Relaxed surfaces of GaAl2P3 (Cmc21)

Miller indices refer to the conventional cell with roughly a = 11.6 Å, b = 6.7 Å, c = 6.3 Å. A slab's termination, or an adsorbate's site, needn't be the most stable one. Unless it was free, the lattice is the bulk crystal's, which may come from another functional.

A (100) slab (8 Al, 4 Ga and 12 P atoms), relaxed in r2SCAN with the first 8 atoms held:
24
Lattice="6.3495 0 0 0 6.6848 0 0 0 23.5941" pbc="T T F"
P 3.97 1.111 10.834
Ga 6.344 1.112 10.834
P 0.795 5.574 10.834
Ga 3.169 5.573 10.834
P 0.799 2.226 12.76
Al 3.177 2.228 12.764
Al 0.002 4.457 12.764
P 3.974 4.458 12.76
P 3.939 1.213 6.828
P 0.764 5.472 6.828
Al 6.114 0.766 7.41
Al 2.939 5.919 7.41
Al 3.207 2.196 8.84
Al 0.033 4.488 8.84
P 0.81 2.239 8.897
P 3.985 4.446 8.897
P 3.978 1.099 14.705
P 0.804 5.586 14.705
Al 0.021 1.147 14.751
Al 3.195 5.537 14.751
Ga 2.924 2.565 16.183
Ga 6.099 4.12 16.183
P 0.75 2.145 16.764
P 3.924 4.54 16.764

A (110) slab (8 Al, 4 Ga and 12 P atoms), relaxed in r2SCAN:
24
Lattice="6.3495 0 0 0 6.6856 0 0 0 23.5949" pbc="T T F"
P 0.794 1.205 6.82
P 3.975 5.482 6.822
Al 2.971 0.771 7.422
Ga 6.142 5.919 7.416
Al 0.064 2.207 8.824
Al 3.239 4.484 8.826
P 4.021 2.24 8.909
P 0.847 4.451 8.901
P 0.838 1.119 10.809
P 4.018 5.57 10.808
Ga 3.219 1.121 10.864
Al 0.052 5.563 10.859
Ga 0.044 2.221 12.731
Al 3.227 4.464 12.736
P 4.013 2.223 12.786
P 0.843 4.457 12.787
P 0.846 1.102 14.686
P 4.021 5.576 14.694
Al 3.239 1.135 14.771
Al 0.064 5.543 14.769
Al 6.146 2.571 16.173
Ga 2.967 4.108 16.179
P 3.969 2.137 16.775
P 0.8 4.545 16.773

A (310) slab (16 Al, 8 Ga and 24 P atoms), relaxed in r2SCAN:
48
Lattice="6.3495 0 0 0 11.5788 0 0 0 25.0912" pbc="T T F"
P 0.73 0.001 6.785
P 0.737 3.861 6.782
P 0.735 7.719 6.798
Al 2.874 0.001 7.47
Al 2.874 3.861 7.471
Ga 2.867 7.722 7.479
Al 0.121 1.933 7.99
Al 0.118 5.781 7.998
Ga 0.118 9.653 7.996
P 4.041 1.931 8.085
P 4.038 5.795 8.085
P 4.034 9.646 8.087
P 0.827 1.931 10.288
P 0.835 5.786 10.291
P 0.837 9.649 10.292
Ga 3.2 1.932 10.357
Al 3.214 5.791 10.351
Al 3.213 9.648 10.35
P 4.026 0.003 11.44
Ga 0.055 3.857 11.407
P 4.024 3.858 11.441
Al 0.06 7.72 11.412
P 4.027 7.72 11.449
Al 0.06 11.577 11.412
P 0.852 3.858 13.642
Al 3.234 0.001 13.679
Al 3.235 3.858 13.679
P 0.85 7.72 13.651
Ga 3.23 7.72 13.685
P 0.852 11.574 13.651
Al 0.038 1.93 14.741
Al 0.039 5.787 14.74
Ga 0.025 9.646 14.735
P 4.011 1.928 14.799
P 4.01 5.792 14.801
P 4.002 9.647 14.803
P 0.859 1.932 17.004
P 0.863 5.783 17.007
P 0.866 9.647 17.006
Ga 3.292 1.925 17.095
Al 3.292 5.797 17.093
Al 3.296 9.645 17.101
Ga 6.042 3.856 17.612
Al 6.049 7.717 17.62
Al 6.048 11.577 17.621
P 3.909 3.858 18.293
P 3.911 7.717 18.309
P 3.905 11.577 18.306

A (010) slab (16 Al, 8 Ga and 24 P atoms), relaxed in r2SCAN:
48
Lattice="6.3495 0 0 0 11.5803 0 0 0 25.088" pbc="T T F"
P 3.904 1.929 6.787
P 3.913 5.79 6.795
P 3.904 9.651 6.787
Al 6.049 1.932 7.47
Ga 6.041 5.79 7.478
Al 6.049 9.648 7.47
Ga 3.295 0 7.997
Al 3.292 3.857 7.996
Al 3.292 7.723 7.996
P 0.861 0 8.083
P 0.863 3.866 8.084
P 0.863 7.715 8.084
Ga 0.025 0 10.349
P 4.003 0 10.293
P 4.012 3.862 10.289
P 4.012 7.719 10.289
Al 0.041 3.861 10.351
Al 0.041 7.719 10.351
P 0.852 1.926 11.438
Al 3.234 1.932 11.411
P 0.853 5.79 11.446
Ga 3.233 5.79 11.409
Al 3.234 9.649 11.411
P 0.852 9.654 11.438
P 4.026 1.926 13.65
P 4.028 5.79 13.642
P 4.026 9.654 13.65
Al 0.06 1.932 13.677
Ga 0.058 5.79 13.679
Al 0.06 9.649 13.677
Ga 3.2 0 14.739
Al 3.215 3.861 14.737
Al 3.215 7.719 14.737
P 0.828 0 14.795
P 0.837 3.862 14.799
P 0.837 7.719 14.799
P 4.035 0 17.005
P 4.038 3.866 17.004
P 4.038 7.715 17.004
Ga 0.121 0 17.091
Al 0.117 3.857 17.092
Al 0.117 7.723 17.092
Al 2.874 1.932 17.618
Ga 2.866 5.79 17.61
Al 2.874 9.648 17.618
P 0.729 1.929 18.301
P 0.738 5.79 18.293
P 0.729 9.651 18.301

A (100) slab (16 Al, 8 Ga and 24 P atoms), relaxed in r2SCAN:
48
Lattice="6.3495 0 0 0 13.3695 0 0 0 25.5203" pbc="T T F"
P 0.785 8.825 6.858
P 3.96 11.23 6.858
Ga 2.942 9.275 7.455
Ga 6.116 10.779 7.455
P 3.936 1.225 8.713
P 0.762 5.46 8.713
Al 0.121 7.717 8.845
Al 3.295 12.338 8.845
P 4.048 7.791 8.897
P 0.873 12.263 8.897
Al 6.081 0.879 9.322
Al 2.907 5.806 9.322
Al 3.243 2.161 10.743
Al 0.068 4.524 10.743
P 0.848 2.26 10.825
P 4.022 4.425 10.825
P 0.857 8.887 10.817
P 4.031 11.167 10.817
Al 3.242 8.934 10.861
Al 0.068 11.12 10.861
Ga 0.032 1.143 12.76
P 4.004 1.141 12.76
P 0.83 5.544 12.76
Ga 3.207 5.542 12.76
Ga 0.077 7.784 12.76
P 4.04 7.772 12.76
P 0.865 12.282 12.76
Ga 3.252 12.27 12.76
P 0.848 2.26 14.695
P 4.022 4.425 14.695
P 0.857 8.887 14.703
Al 3.242 8.934 14.66
Al 0.068 11.12 14.66
P 4.031 11.167 14.703
Al 3.243 2.161 14.777
Al 0.068 4.524 14.777
Al 6.081 0.879 16.198
Al 2.907 5.806 16.198
P 4.048 7.791 16.623
P 0.873 12.263 16.623
Al 0.121 7.717 16.675
Al 3.295 12.338 16.675
P 3.936 1.225 16.808
P 0.762 5.46 16.808
Ga 2.942 9.275 18.065
Ga 6.116 10.779 18.065
P 0.785 8.825 18.663
P 3.96 11.23 18.663
